Relaxed structures from a DFT study of C6H6 adsorbed on Si-terminated Mo5Si3(110)

They can include metastable forms and reference structures, such as a clean host or a free molecule. Learned potentials proposed many of the starting structures, and made any amorphous part.

A slab (C6H6Mo30Si24), relaxed in rev-vdW-DF2 with the first 21 atoms held:
66
Lattice="10.0396 0 0 -0.743 10.012 0 0 0 25" pbc="T T F"
Si 9.141 0.834 6
Si 7.344 2.503 6
Si 5.547 4.172 6
Si 3.75 5.84 6
Si 1.953 7.509 6
Si 0.156 9.178 6
Mo 6.842 0.161 7.01
Mo 1.4 1.508 7.01
Mo 3.248 3.498 7.01
Mo 7.846 4.845 7.01
Mo -0.346 6.835 7.01
Mo 4.251 8.183 7.01
Si 4.121 0.834 7.129
Si 0.527 4.172 7.129
Si 6.973 7.509 7.129
Mo 8.93 2.409 8.058
Mo 5.758 2.597 8.058
Mo 5.335 5.746 8.058
Mo 2.164 5.935 8.058
Mo 1.741 9.083 8.058
Mo 8.61 9.272 8.058
Mo 5.004 0.018 9.434
Si 0.774 0.839 9.378
Si 7.468 0.833 9.378
Mo 3.242 1.654 9.434
Mo 1.41 3.355 9.432
Si 3.872 4.172 9.378
Si 7.221 4.173 9.374
Mo -0.353 4.989 9.431
Mo 7.853 6.692 9.43
Si 0.277 7.506 9.377
Si 3.631 7.509 9.378
Mo 6.093 8.329 9.432
Mo 8.946 2.425 10.725
Mo 5.739 2.577 10.724
Mo 5.35 5.764 10.726
Mo 2.15 5.921 10.728
Mo 1.765 9.11 10.709
Mo 8.597 9.257 10.729
Mo 6.843 0.161 11.739
Mo 1.405 1.512 11.739
Mo 3.248 3.499 11.739
Mo 7.845 4.845 11.725
Mo -0.351 6.831 11.738
Mo 4.255 8.188 11.738
Si 0.531 4.171 11.842
Si 6.972 7.512 11.842
Si 4.123 0.836 11.857
Si 1.953 7.524 12.739
Si 0.17 9.179 12.74
Si 9.146 0.838 12.762
Si 7.344 2.505 12.754
Si 5.549 4.173 12.755
Si 3.751 5.845 12.764
H 8.828 5.074 15.001
H 7.486 7.16 15.201
C 9.305 6 15.329
C 8.55 7.17 15.447
H 1.218 5.097 15.542
C 0.629 6.012 15.639
C 9.159 8.354 15.872
H 8.568 9.268 15.965
C 1.238 7.197 16.061
C 0.483 8.368 16.177
H 2.303 7.207 16.3
H 0.96 9.294 16.503

A slab (C6H6Mo30Si24), relaxed in rev-vdW-DF2 with the first 21 atoms held:
66
Lattice="10.0396 0 0 -0.743 10.012 0 0 0 25" pbc="T T F"
Si 9.141 0.834 6
Si 7.344 2.503 6
Si 5.547 4.172 6
Si 3.75 5.84 6
Si 1.953 7.509 6
Si 0.156 9.178 6
Mo 6.842 0.161 7.01
Mo 1.4 1.508 7.01
Mo 3.248 3.498 7.01
Mo 7.846 4.845 7.01
Mo -0.346 6.835 7.01
Mo 4.251 8.183 7.01
Si 4.121 0.834 7.129
Si 0.527 4.172 7.129
Si 6.973 7.509 7.129
Mo 8.93 2.409 8.058
Mo 5.758 2.597 8.058
Mo 5.335 5.746 8.058
Mo 2.164 5.935 8.058
Mo 1.741 9.083 8.058
Mo 8.61 9.272 8.058
Mo 5.003 0.011 9.416
Si 0.756 0.844 9.387
Si 7.48 0.853 9.391
Mo 3.234 1.65 9.405
Mo 1.412 3.361 9.436
Si 7.222 4.144 9.389
Si 3.889 4.158 9.379
Mo -0.354 4.988 9.434
Mo 7.85 6.682 9.397
Si 0.278 7.516 9.378
Si 3.631 7.515 9.4
Mo 6.087 8.342 9.424
Mo 5.319 5.779 10.723
Mo 2.148 5.925 10.741
Mo 1.779 9.082 10.745
Mo 8.958 2.421 10.836
Mo 5.743 2.57 10.779
Mo 8.615 9.248 10.75
Mo 1.486 1.531 11.715
Mo 3.227 3.488 11.727
Mo 7.847 4.914 11.713
Mo -0.366 6.815 11.722
Si 7.007 7.469 11.735
Mo 6.806 0.068 11.773
Si 4.1 0.872 11.76
Si 0.52 4.175 11.855
Mo 4.267 8.198 11.853
Si 5.55 4.244 12.741
Si 0.208 9.19 12.749
Si 9.257 0.844 12.816
Si 7.312 2.585 12.778
Si 3.727 5.826 12.779
Si 1.932 7.493 12.786
H 4.855 8.508 14.025
H 7.271 8.583 14.032
C 5.319 9.527 13.966
C 6.747 9.542 13.983
C 8.283 0.701 14.493
C 7.4 1.959 14.622
C 5.354 0.574 14.69
H 4.302 0.415 14.941
C 6.006 1.697 15.076
H 7.902 2.74 15.212
H 8.868 0.471 15.399
H 5.488 2.467 15.651

A slab (C6H6Mo30Si24), relaxed in rev-vdW-DF2 with the first 21 atoms held:
66
Lattice="10.0396 0 0 -0.743 10.012 0 0 0 25" pbc="T T F"
Si 9.141 0.834 6
Si 7.344 2.503 6
Si 5.547 4.172 6
Si 3.75 5.84 6
Si 1.953 7.509 6
Si 0.156 9.178 6
Mo 6.842 0.161 7.01
Mo 1.4 1.508 7.01
Mo 3.248 3.498 7.01
Mo 7.846 4.845 7.01
Mo -0.346 6.835 7.01
Mo 4.251 8.183 7.01
Si 4.121 0.834 7.129
Si 0.527 4.172 7.129
Si 6.973 7.509 7.129
Mo 8.93 2.409 8.058
Mo 5.758 2.597 8.058
Mo 5.335 5.746 8.058
Mo 2.164 5.935 8.058
Mo 1.741 9.083 8.058
Mo 8.61 9.272 8.058
Mo 5.002 0.017 9.43
Si 0.78 0.834 9.378
Si 7.465 0.832 9.377
Mo 3.241 1.654 9.432
Mo 1.41 3.355 9.434
Si 3.874 4.17 9.378
Si 7.22 4.177 9.378
Mo -0.352 4.992 9.434
Mo 7.855 6.692 9.432
Si 0.278 7.51 9.378
Si 3.627 7.51 9.374
Mo 6.092 8.327 9.431
Mo 8.954 2.435 10.709
Mo 5.746 2.582 10.729
Mo 5.352 5.762 10.725
Mo 2.145 5.915 10.724
Mo 1.756 9.101 10.725
Mo 8.595 9.258 10.729
Mo 6.838 0.156 11.738
Mo 1.405 1.513 11.738
Mo 3.249 3.498 11.739
Mo 7.851 4.85 11.739
Mo -0.345 6.836 11.739
Mo 4.251 8.182 11.725
Si 4.121 0.837 11.842
Si 6.977 7.508 11.842
Si 0.528 4.173 11.857
Si 9.142 0.85 12.739
Si 7.359 2.504 12.74
Si 5.552 4.175 12.762
Si 3.75 5.842 12.754
Si 1.955 7.51 12.755
Si 0.158 9.183 12.764
H 5.267 8.381 14.999
H 4.682 0.462 15.22
C 5.752 9.303 15.328
C 5.748 0.465 15.458
H 7.701 8.388 15.521
C 7.117 9.306 15.628
C 6.366 1.643 15.885
H 5.782 2.559 15.988
C 8.479 0.473 16.05
C 7.732 1.647 16.18
H 9.546 0.476 16.282
H 8.217 2.568 16.507

A slab (C6H6Mo30Si24), relaxed in rev-vdW-DF2 with the first 21 atoms held:
66
Lattice="10.0396 0 0 -0.743 10.012 0 0 0 25" pbc="T T F"
Si 9.141 0.834 6
Si 7.344 2.503 6
Si 5.547 4.172 6
Si 3.75 5.84 6
Si 1.953 7.509 6
Si 0.156 9.178 6
Mo 6.842 0.161 7.01
Mo 1.4 1.508 7.01
Mo 3.248 3.498 7.01
Mo 7.846 4.845 7.01
Mo -0.346 6.835 7.01
Mo 4.251 8.183 7.01
Si 4.121 0.834 7.129
Si 0.527 4.172 7.129
Si 6.973 7.509 7.129
Mo 8.93 2.409 8.058
Mo 5.758 2.597 8.058
Mo 5.335 5.746 8.058
Mo 2.164 5.935 8.058
Mo 1.741 9.083 8.058
Mo 8.61 9.272 8.058
Mo 5.004 0.018 9.434
Si 0.774 0.839 9.378
Si 7.468 0.833 9.378
Mo 3.242 1.654 9.434
Mo 1.41 3.355 9.432
Si 3.872 4.172 9.378
Si 7.221 4.173 9.374
Mo -0.353 4.989 9.431
Mo 7.853 6.692 9.43
Si 0.277 7.506 9.377
Si 3.631 7.509 9.378
Mo 6.093 8.329 9.431
Mo 8.946 2.425 10.725
Mo 5.739 2.577 10.724
Mo 5.35 5.764 10.725
Mo 2.15 5.921 10.728
Mo 1.765 9.11 10.709
Mo 8.597 9.257 10.729
Mo 6.843 0.161 11.739
Mo 1.405 1.512 11.738
Mo 3.248 3.499 11.739
Mo 7.845 4.845 11.724
Mo -0.351 6.831 11.737
Mo 4.255 8.188 11.738
Si 0.531 4.171 11.842
Si 6.972 7.512 11.841
Si 4.122 0.836 11.857
Si 1.952 7.524 12.738
Si 0.17 9.179 12.74
Si 9.146 0.838 12.762
Si 7.344 2.505 12.754
Si 5.549 4.173 12.755
Si 3.751 5.845 12.764
H 8.901 5.021 15.004
H 7.48 7.056 15.171
C 9.341 5.968 15.326
C 8.541 7.109 15.425
H 1.283 5.142 15.568
C 0.659 6.035 15.649
C 9.1 8.32 15.843
H 8.474 9.211 15.92
C 1.219 7.246 16.062
C 0.42 8.389 16.159
H 2.281 7.3 16.311
H 0.858 9.336 16.479

A slab (C6H6Mo30Si24), relaxed in rev-vdW-DF2 with the first 21 atoms held:
66
Lattice="10.0396 0 0 -0.743 10.012 0 0 0 25" pbc="T T F"
Si 9.141 0.834 6
Si 7.344 2.503 6
Si 5.547 4.172 6
Si 3.75 5.84 6
Si 1.953 7.509 6
Si 0.156 9.178 6
Mo 6.842 0.161 7.01
Mo 1.4 1.508 7.01
Mo 3.248 3.498 7.01
Mo 7.846 4.845 7.01
Mo -0.346 6.835 7.01
Mo 4.251 8.183 7.01
Si 4.121 0.834 7.129
Si 0.527 4.172 7.129
Si 6.973 7.509 7.129
Mo 8.93 2.409 8.058
Mo 5.758 2.597 8.058
Mo 5.335 5.746 8.058
Mo 2.164 5.935 8.058
Mo 1.741 9.083 8.058
Mo 8.61 9.272 8.058
Mo 5.004 0.018 9.432
Si 0.776 0.835 9.374
Si 7.466 0.835 9.378
Mo 3.241 1.652 9.43
Mo 1.408 3.354 9.431
Si 3.871 4.169 9.377
Si 7.225 4.171 9.378
Mo -0.353 4.992 9.432
Mo 7.855 6.693 9.434
Si 0.28 7.507 9.378
Si 3.626 7.514 9.378
Mo 6.093 8.329 9.434
Mo 8.944 2.426 10.725
Mo 5.744 2.583 10.729
Mo 5.36 5.772 10.709
Mo 2.151 5.919 10.729
Mo 1.758 9.099 10.725
Mo 8.591 9.252 10.724
Mo 6.842 0.161 11.739
Mo 1.4 1.508 11.725
Mo 3.244 3.493 11.738
Mo 7.85 4.851 11.739
Mo -0.345 6.836 11.739
Mo 4.256 8.187 11.738
Si 4.124 0.834 11.842
Si 0.526 4.176 11.842
Si 6.974 7.511 11.857
Si 5.547 4.186 12.74
Si 3.765 5.842 12.738
Si 9.143 0.835 12.754
Si 7.347 2.508 12.762
Si 1.958 7.511 12.764
Si 0.157 9.18 12.755
H 1.559 2.49 14.991
H 3.755 1.34 15.212
C 2.438 3.05 15.321
C 3.669 2.403 15.451
H 1.364 4.916 15.515
C 2.326 4.411 15.622
C 4.791 3.117 15.879
H 5.753 2.611 15.981
C 3.449 5.125 16.046
C 4.682 4.479 16.175
H 3.364 6.189 16.279
H 5.56 5.038 16.503
